Relaxed structures: amorphous SiO2/HfO2 with an oxide layer of 75% Rb and 25% La

Each slab has the added oxide between SiO2 below and HfO2 above. Learned potentials melted, quenched and relaxed it. DFT then relaxed only its middle, for up to 12 steps.

A slab (Hf24La2O102Rb6Si24), relaxed in r2SCAN:
158
Lattice="10.5 0 0 0 10.5 0 0 0 30" pbc="T T F"
O 5.563 3.87 5.472
O 8.309 4.967 5.486
O 2.836 3.386 5.706
O 0.028 6.51 5.746
O 0.514 9.245 5.862
O 0.252 3.848 5.97
O 1.137 1.319 6.164
Si 7.028 4.199 6.174
Si 9.777 5.136 6.208
Si 4.324 3.213 6.348
O 6.629 0.207 6.367
O 9.182 0.542 6.385
O 7.637 2.713 6.382
Si 1.472 2.885 6.443
O 4.456 1.588 6.477
O 4.326 9.26 6.526
Si 0.607 7.782 6.576
Si 0.201 0.11 6.697
Si 5.103 0.162 6.918
Si 7.81 1.194 6.882
O 2.194 7.564 6.894
O 6.644 5.121 7.469
Si 3.623 8.075 7.465
O 4.559 6.758 7.678
O 4.365 4.037 7.771
O 9.522 5.233 7.795
O 10.154 7.907 7.899
O 1.792 2.909 8.034
Si 5.218 5.362 8.237
O 0.399 10.289 8.318
O 5.194 0.178 8.526
O 7.838 1.337 8.484
O 3.38 8.829 8.89
Si 10.381 8.952 9.131
Si 9.268 5.012 9.391
Si 1.645 3.16 9.63
O 8.899 9.468 9.59
Si 8.42 0.521 9.744
Si 4.68 9.613 9.722
O 10.423 3.837 9.826
O 5.402 5.639 9.751
O 7.826 4.508 10.019
O 3.008 3.882 10.142
O 9.589 6.343 10.223
O 9.663 1.36 10.305
O 5.73 8.492 10.28
O 0.698 8.332 10.368
O 7.255 0.59 10.833
O 1.274 2.121 10.795
Si 6.471 5.103 10.812
O 4.337 0.018 11.035
Si 10.145 2.638 11.265
Si 10.423 7.204 11.312
Si 3.839 3.718 11.593
O 5.466 4.058 11.575
O 6.872 6.392 11.669
Si 5.883 7.789 11.817
O 0.979 6.265 12.049
O 3.842 2.217 12.139
O 8.665 2.508 12.182
Rb 1.716 10.123 12.231
Si 7.698 1.156 12.291
O 9.514 8.052 12.318
O 0.265 3.74 12.36
Si 4.646 0.828 12.493
O 4.53 7.506 12.521
O 2.913 4.572 12.603
O 6.947 8.697 12.693
O 6.208 1.291 12.93
Si 1.317 4.885 12.921
O 8.693 0.056 12.993
Si 8.449 8.927 13.253
O 3.936 0.142 13.711
Rb 8.347 5.238 14.008
O 1.152 5.069 14.458
O 8.746 8.611 14.768
Rb 3.097 7.109 14.871
Rb 2.673 2.422 15.174
Rb 5.967 10.218 15.76
La 10.225 9.705 16.401
O 7.407 5.692 16.468
O 7.641 2.856 16.581
Rb 10.268 4.42 16.585
O 0.935 7.689 16.785
O 4.66 2.904 16.901
O 0.67 1.328 16.956
O 8.381 0.133 17.125
Hf 6.228 4.131 17.073
Hf 7.886 1.654 18.219
La 7.827 7.084 18.272
O 6.008 0.701 18.439
O 5.599 5.656 18.475
O 2.827 0.748 18.624
O 9.775 8.663 18.576
O 2.599 3.27 18.682
Hf 0.994 7.379 18.708
O 5.919 8.417 18.703
Hf 1.072 1.929 18.755
Hf 4.438 1.971 18.839
O 6.387 3.199 18.849
O 2.831 8.523 18.752
O 9.613 2.799 18.852
O 10.251 5.796 19.035
O 2.549 6.026 19.049
Hf 4.333 7.15 19.299
O 8.081 0.456 19.971
O 0.76 0.44 20.093
O 7.86 5.641 20.05
Hf 6.21 9.869 20.134
Hf 2.728 9.906 20.209
Hf 9.497 4.31 20.261
Hf 2.783 4.474 20.292
Hf 6.197 4.586 20.34
Hf 9.59 9.66 20.327
O 4.495 0.491 20.445
O 4.402 3.196 20.6
O 0.937 3.505 20.703
O 4.465 5.756 20.749
O 0.921 8.403 20.678
O 7.888 8.524 20.729
O 4.402 8.505 20.791
O 7.855 3.274 20.865
O 2.662 4.412 22.406
O 6.161 4.411 22.406
O 9.664 4.417 22.412
O 2.653 9.662 22.393
O 6.158 9.659 22.392
O 9.657 9.663 22.393
O 2.657 1.885 22.597
O 6.16 1.885 22.594
O 9.66 1.889 22.601
O 2.662 7.132 22.59
O 6.16 7.13 22.59
O 9.661 7.135 22.598
Hf 0.91 3.003 22.893
Hf 4.41 3 22.886
Hf 7.91 3.003 22.891
Hf 4.411 8.249 22.872
Hf 7.909 8.248 22.876
Hf 0.912 8.251 22.874
Hf 2.657 0.41 23.98
Hf 6.158 0.41 23.979
Hf 9.657 0.41 23.982
Hf 2.663 5.666 23.988
Hf 6.161 5.664 23.989
Hf 9.663 5.667 23.994
O 0.905 9.616 24.349
O 4.408 9.617 24.344
O 7.907 9.616 24.349
O 0.908 1.557 24.415
O 4.408 1.558 24.41
O 7.907 1.558 24.413
O 0.918 4.37 24.369
O 4.413 4.369 24.361
O 7.911 4.369 24.366
O 0.915 6.813 24.408
O 4.411 6.814 24.409
O 7.909 6.812 24.41

A slab (Hf24La2O102Rb6Si24), relaxed in r2SCAN:
158
Lattice="10.5 0 0 0 10.5 0 0 0 29" pbc="T T F"
O 8.124 0.929 5.007
O 9.106 3.44 5.207
O 7.974 6.078 5.15
O 7.489 8.835 5.224
O 5.513 0.102 5.32
O 0.269 1.223 5.279
Si 9.298 1.867 5.645
Si 7.098 10.354 5.668
O 2.879 0.58 5.819
O 4.642 2.486 5.911
Si 8.251 4.642 5.929
O 5.643 7.14 5.944
Si 7.268 7.373 5.904
O 6.774 4.021 6.129
O 1.047 9.253 6.083
Si 1.318 0.357 6.199
Si 4.408 0.924 6.203
O 4.247 4.987 6.166
O 2.831 7.26 6.263
Si 5.257 3.793 6.598
Si 4.265 6.544 6.586
Si 1.547 7.996 6.989
O 7.22 0.104 7.28
O 9.171 1.807 7.265
O 9.016 5.047 7.318
O 0.276 7.023 7.272
O 8.074 7.434 7.337
O 1.049 0.831 7.736
O 4.71 0.629 7.793
Si 9.333 6.546 7.892
O 5.75 8.758 8.097
O 5.366 3.629 8.21
O 4.401 6.579 8.208
Si 6.03 10.327 8.334
Si 10.263 1.562 8.417
O 2.059 8.61 8.397
O 0.151 3.07 8.843
O 2.837 3.448 8.77
Si 5.168 7.664 9.171
Si 4.325 3.47 9.485
O 9.664 6.465 9.488
O 9.63 0.64 9.561
Si 1.476 3.46 9.678
O 6.328 0.221 9.858
Si 2.44 8.617 9.925
O 6.49 7.296 10.047
O 4.013 8.268 10.153
Rb 7.739 4.384 10.341
O 1.218 4.932 10.261
O 4.334 2.082 10.366
O 2.177 10.12 10.403
O 4.65 4.644 10.525
Si 0.416 6.309 10.6
O 1.475 7.536 10.619
O 8.721 8.929 10.698
O 1.503 2.256 10.783
Si 9.295 10.44 10.997
Si 7.423 7.993 11.233
Si 1.627 0.753 11.402
Si 6.547 0.18 11.486
O 8.061 0.759 11.681
O 0.154 0.228 11.86
O 6.47 9.123 11.941
Si 4.15 1.873 11.989
O 10.353 6.22 12.063
O 7.871 6.761 12.132
Si 4.911 4.59 12.259
O 5.456 0.962 12.374
O 2.857 0.93 12.453
O 6.379 4.056 12.502
O 3.878 3.277 12.675
O 4.293 5.871 12.927
Si 9.216 6.751 13.178
Rb 3.449 8.216 13.372
O 9.363 8.329 13.528
Rb 8.846 3 14.054
O 9.223 5.683 14.319
O 7.782 0.418 14.693
Rb 2.273 4.786 14.724
O 0.469 9.984 15.065
Rb 6.472 5.72 15.181
Hf 9.061 9.528 15.169
La 5.721 0.475 15.646
O 4.296 9.18 15.718
O 0.836 2.772 15.829
La 2.017 0.75 15.915
O 7.912 8.077 15.922
O 4.021 2.143 16.087
Rb 0.556 7.434 16.407
O 2.952 6.774 17.263
O 9.14 9.682 17.512
O 6.234 1.845 17.599
O 5.872 7.129 17.601
Hf 4.119 8.319 17.65
O 2.502 9.608 17.647
Hf 0.614 3.246 17.715
O 2.536 4.176 17.707
O 6.02 4.353 17.701
O 9.335 4.468 17.665
O 5.982 9.733 17.678
Hf 4.343 3.1 17.856
Hf 7.509 8.37 17.863
O 9.511 1.942 18.067
O 1.653 1.607 18.173
Hf 7.77 3.057 18.303
O 0.705 6.706 18.988
Hf 2.55 5.767 19.069
O 7.946 6.816 19.055
Hf 9.335 0.265 19.214
O 4.172 1.583 19.152
Hf 5.889 5.784 19.209
Hf 2.489 0.2 19.287
Hf 5.926 0.493 19.282
Hf 9.601 5.646 19.325
O 4.182 6.908 19.469
O 4.278 4.37 19.641
O 7.643 1.597 19.671
O 0.645 4.202 19.693
O 4.257 9.582 19.663
O 7.661 9.55 19.678
O 0.63 9.93 19.737
O 7.67 4.369 19.776
O 2.444 0.277 21.371
O 5.944 0.277 21.373
O 9.444 0.27 21.375
O 2.444 5.528 21.376
O 5.943 5.529 21.378
O 9.447 5.52 21.378
O 2.445 3.002 21.572
O 5.948 3.003 21.566
O 9.446 2.994 21.569
O 9.444 8.244 21.56
O 2.445 8.251 21.573
O 5.944 8.251 21.572
Hf 0.695 4.115 21.861
Hf 4.196 4.12 21.857
Hf 7.698 4.117 21.86
Hf 0.693 9.364 21.853
Hf 4.194 9.367 21.859
Hf 7.695 9.366 21.854
Hf 2.443 1.529 22.957
Hf 5.945 1.533 22.956
Hf 9.444 1.526 22.96
Hf 2.444 6.779 22.962
Hf 5.944 6.782 22.963
Hf 9.445 6.781 22.958
O 0.693 0.234 23.325
O 4.191 0.239 23.328
O 7.693 0.236 23.326
O 0.697 5.487 23.332
O 4.193 5.488 23.331
O 7.695 5.489 23.331
O 0.692 2.676 23.389
O 4.197 2.679 23.381
O 7.695 2.678 23.386
O 0.689 7.929 23.384
O 4.195 7.93 23.39
O 7.698 7.931 23.383

A slab (Hf24La2O102Rb6Si24), relaxed in r2SCAN:
158
Lattice="10.5 0 0 0 10.5 0 0 0 29" pbc="T T F"
O 4.651 5.591 5.037
O 7.371 4.934 5.065
O 1.428 1.684 5.313
O 9.384 2.866 5.307
O 2.756 3.813 5.274
O 6.246 7.569 5.252
O 9.777 0.232 5.577
Si 6.162 5.963 5.554
O 4.251 1.66 5.739
Si 10.389 1.69 5.881
O 6.855 2.518 5.917
Si 8.045 3.649 5.894
Si 3.29 5.213 5.856
O 2.093 6.323 5.868
O 6.211 10.37 5.878
Si 2.782 2.344 5.961
O 8.3 8.687 6.025
O 0.492 8.458 6.215
Si 6.706 8.83 6.198
Si 5.757 1.38 6.352
Si 9.676 9.382 6.461
Si 1.117 7.121 6.907
O 6.214 5.723 7.16
O 8.59 4.231 7.334
O 3.717 4.89 7.386
O 10.267 6.33 7.393
O 10.495 1.789 7.513
O 2.528 2.356 7.58
O 6.161 8.542 7.695
O 5.701 1.542 7.965
O 9.468 9.701 8.031
O 0.676 4.146 8.197
Si 9.78 4.975 8.159
Si 5.046 5.304 8.192
O 2.06 7.514 8.178
Si 1.121 2.605 8.354
O 5.653 4.046 9.018
O 4.816 6.659 9.075
Si 5.414 8.185 9.052
Si 5.852 2.436 9.325
O 4.356 9.387 9.389
O 9.142 5.357 9.595
Si 9.702 9.374 9.574
Si 1.631 7.796 9.729
O 0.799 9.195 9.767
O 1.168 2.079 9.859
O 7.333 2.109 9.965
O 9.105 7.97 10.123
O 0.8 6.559 10.299
O 6.427 8.23 10.31
O 9.175 0.157 10.39
O 4.776 2.107 10.457
Si 9.7 6.496 10.664
O 2.784 8.067 10.832
Si 3.592 9.473 10.832
O 2.667 0.24 11.041
Si 8.019 1.093 11.04
Si 1.791 1.6 11.278
Rb 6.761 5.455 11.447
O 6.931 0.025 11.591
Si 6.33 9.053 11.695
O 2.715 2.775 11.868
Si 4.369 2.626 11.999
O 4.712 9.277 12.045
O 9.384 6.218 12.159
O 0.609 1.269 12.314
O 8.627 1.925 12.282
O 5.046 3.908 12.581
O 6.97 8.075 12.784
O 4.58 1.333 12.928
Rb 0.082 8.766 13.058
Si 9.883 1.65 13.325
O 2.371 10.195 14.19
Hf 4.315 10.379 14.196
O 9.613 0.466 14.394
O 10.162 2.862 14.361
Si 6.875 8.155 14.428
O 6.287 9.674 14.646
Rb 10.1 5.602 14.895
O 5.88 7.029 14.98
O 8.369 8.019 15.002
Rb 2.684 3.179 15.126
Rb 6.331 3.977 15.132
O 4.724 1.163 15.638
O 3.948 8.981 15.892
O 0.399 8.545 15.951
Hf 9.781 1.691 16.132
Hf 1.936 9.723 16.101
O 7.745 1.644 16.22
Hf 6.336 0.346 16.483
O 1.232 1.071 16.552
Hf 4.808 7.277 16.736
O 3.19 6.276 16.798
Hf 9.069 8.574 16.793
O 9.838 3.527 17.037
O 6.96 9.008 17.304
O 5.999 5.741 17.567
O 9.466 10.432 17.648
O 9.332 6.897 17.73
O 2.505 9.628 18.048
O 3.023 3.348 18.081
O 5.595 0.489 18.291
La 2.581 5.354 18.824
O 4.851 7.737 18.842
La 2.509 1.445 18.908
Hf 9.553 3.691 18.959
O 8.312 2.22 19.22
Hf 6.095 9.394 19.349
O 0.361 2.237 19.377
Rb 5.794 2.81 19.396
Hf 6.165 6.154 19.456
Hf 9.479 0.682 19.56
O 0.89 7.534 19.558
Hf 9.479 6.8 19.707
O 7.536 7.675 19.724
Hf 2.346 8.818 19.778
O 0.294 5.063 19.871
O 8.017 5.081 19.881
O 4.499 5.141 20.121
O 0.886 10.186 20.136
O 7.795 10.22 20.143
O 4.183 9.895 20.193
O 2.534 1.123 21.76
O 6.029 1.121 21.754
O 9.537 1.125 21.752
O 2.534 6.372 21.757
O 6.032 6.372 21.757
O 9.535 6.375 21.754
O 6.029 3.851 21.946
O 9.531 3.853 21.947
O 2.535 9.098 21.948
O 9.534 9.104 21.948
O 2.533 3.849 21.95
O 6.031 9.101 21.952
Hf 0.781 4.969 22.24
Hf 4.281 4.97 22.241
Hf 7.781 4.97 22.24
Hf 0.785 10.22 22.241
Hf 4.282 10.219 22.246
Hf 7.782 10.218 22.239
Hf 2.532 2.385 23.342
Hf 6.03 2.384 23.335
Hf 9.532 2.383 23.335
Hf 2.532 7.634 23.34
Hf 6.032 7.633 23.34
Hf 9.533 7.636 23.337
O 0.782 1.095 23.712
O 4.283 1.096 23.714
O 7.783 1.094 23.705
O 0.783 6.346 23.708
O 4.282 6.345 23.712
O 7.784 6.345 23.709
O 0.78 3.536 23.765
O 4.282 3.537 23.768
O 7.779 3.534 23.761
O 0.783 8.788 23.766
O 4.281 8.786 23.772
O 7.782 8.786 23.765

A slab (Hf24La2O102Rb6Si24), relaxed in r2SCAN:
158
Lattice="10.5 0 0 0 10.5 0 0 0 30" pbc="T T F"
O 0.847 8.879 5.363
O 0.932 1.259 5.579
O 0.265 6.257 5.69
O 2.784 7.264 5.705
Si 1.23 7.497 6.133
Si 0.783 10.255 6.214
O 1.045 3.868 6.284
O 5.348 8.243 6.315
O 8.918 4.305 6.352
O 4.71 5.647 6.443
Si 10.377 4.962 6.597
Si 4.135 7.156 6.562
Si 1.398 2.364 6.708
O 9.794 10.191 6.81
O 8.168 1.87 6.934
O 2.973 2.084 7.009
O 4.761 0.127 7.099
O 6.418 3.913 7.13
O 2.071 10.156 7.232
Si 7.937 3.423 7.307
O 7.31 9.97 7.315
Si 5.804 9.42 7.383
Si 8.584 0.428 7.557
Si 3.33 0.616 7.639
Si 5.347 4.935 7.759
O 1.03 7.616 7.763
O 0.608 2.029 8.089
O 3.703 7.353 8.121
O 10.328 5.417 8.159
O 4.253 4.157 8.668
O 5.888 6.121 8.781
O 8.192 3.64 8.88
Si 0.256 6.779 8.928
O 5.713 8.797 8.887
O 9.165 0.664 9.079
O 3.46 0.611 9.246
Si 4.938 7.411 9.178
O 9.456 7.685 9.377
Si 0.051 1.463 9.469
O 2.273 3.222 10.213
Si 3.764 3.726 10.163
O 1.203 6.652 10.207
O 1.025 0.511 10.294
O 10.112 2.689 10.436
Si 8.568 3.225 10.398
Si 2.56 0.061 10.513
O 4.846 2.647 10.739
O 4.668 7.297 10.755
Si 9.044 8.275 10.849
O 2.426 8.968 10.839
O 7.738 1.972 11.008
O 8.195 9.664 10.993
O 5.825 0.255 11.248
O 3.772 4.944 11.302
O 8.718 4.513 11.364
Si 1.402 7.814 11.412
Si 7.405 0.466 11.537
O 6.303 5.347 11.642
O 8.18 7.131 11.563
O 10.451 8.565 11.6
Si 4.776 1.405 11.746
O 3.296 0.726 11.806
La 1.14 4.506 11.854
Si 4.848 6.076 11.863
Si 7.801 5.64 12.192
O 1.71 6.915 12.66
O 7.562 0.519 13.173
O 5.265 1.859 13.237
O 4.698 6.545 13.353
O 1.258 3.727 13.72
O 8.091 5.673 13.729
Rb 6.872 8.249 13.793
Si 6.391 1.128 14.217
Rb 9.989 1.841 14.539
Rb 3.017 8.403 14.513
Rb 3.905 4.115 14.646
O 5.678 10.419 14.989
O 7.105 2.219 15.154
Rb 10.42 5.769 15.236
O 2.101 6.883 16.648
Rb 6.392 6.477 16.838
O 3.01 9.872 16.805
O 0.03 0.419 17.043
O 9.185 3.563 16.98
O 5.859 3.801 17.021
O 7.623 0.514 17.121
Hf 7.475 2.566 17.132
La 5.131 10.469 17.271
O 3.466 1.981 17.379
Hf 1.902 0.634 17.703
O 8.684 8.088 17.709
Si 2.042 6.262 18.065
Hf 9.051 10.02 18.052
O 3.148 5.04 18.293
Hf 4.493 3.339 18.367
O 0.511 5.668 18.46
O 5.725 8.702 18.594
O 1.138 2.4 18.747
O 5.941 1.949 18.844
Hf 10.004 3.656 18.845
O 0.256 8.909 18.912
O 8.551 2.281 19.135
Hf 9.57 7.066 19.23
O 5.47 5.05 19.428
O 8.619 5.162 19.359
O 2.53 7.108 19.492
O 2.514 0.196 19.609
O 8 10.213 19.846
O 3.399 3.499 20.347
Hf 3.744 5.623 20.277
Hf 6.488 8.859 20.317
O 7.861 7.332 20.372
Hf 7.124 1.617 20.473
Hf 1.398 9.025 20.458
Hf 1.769 2.05 20.615
Hf 7.063 5.42 20.62
O 5.669 0.152 20.921
O 0.258 3.431 20.854
O 5.222 7.017 20.92
O 0.163 7.352 20.899
O 0.47 0.235 20.972
O 6.829 3.516 21.081
O 3.671 1.879 22.487
O 8.918 1.877 22.483
O 3.665 5.371 22.489
O 8.915 5.371 22.49
O 3.669 8.87 22.49
O 8.917 8.868 22.488
O 0.943 1.874 22.683
O 6.194 1.872 22.679
O 0.941 5.373 22.692
O 6.192 5.371 22.686
O 0.943 8.87 22.686
O 6.193 8.871 22.683
Hf 5.081 0.122 22.972
Hf 10.331 0.122 22.97
Hf 5.077 3.621 22.971
Hf 10.328 3.622 22.976
Hf 5.078 7.12 22.973
Hf 10.328 7.122 22.979
Hf 2.415 1.873 24.071
Hf 7.665 1.873 24.067
Hf 2.414 5.371 24.075
Hf 7.663 5.37 24.074
Hf 2.414 8.87 24.074
Hf 7.663 8.87 24.071
O 3.708 0.124 24.442
O 8.957 0.124 24.437
O 3.706 3.621 24.445
O 8.957 3.621 24.447
O 3.705 7.121 24.444
O 8.955 7.122 24.449
O 1.268 0.123 24.497
O 6.518 0.124 24.497
O 1.265 3.62 24.503
O 6.516 3.62 24.497
O 1.265 7.124 24.506
O 6.515 7.122 24.499
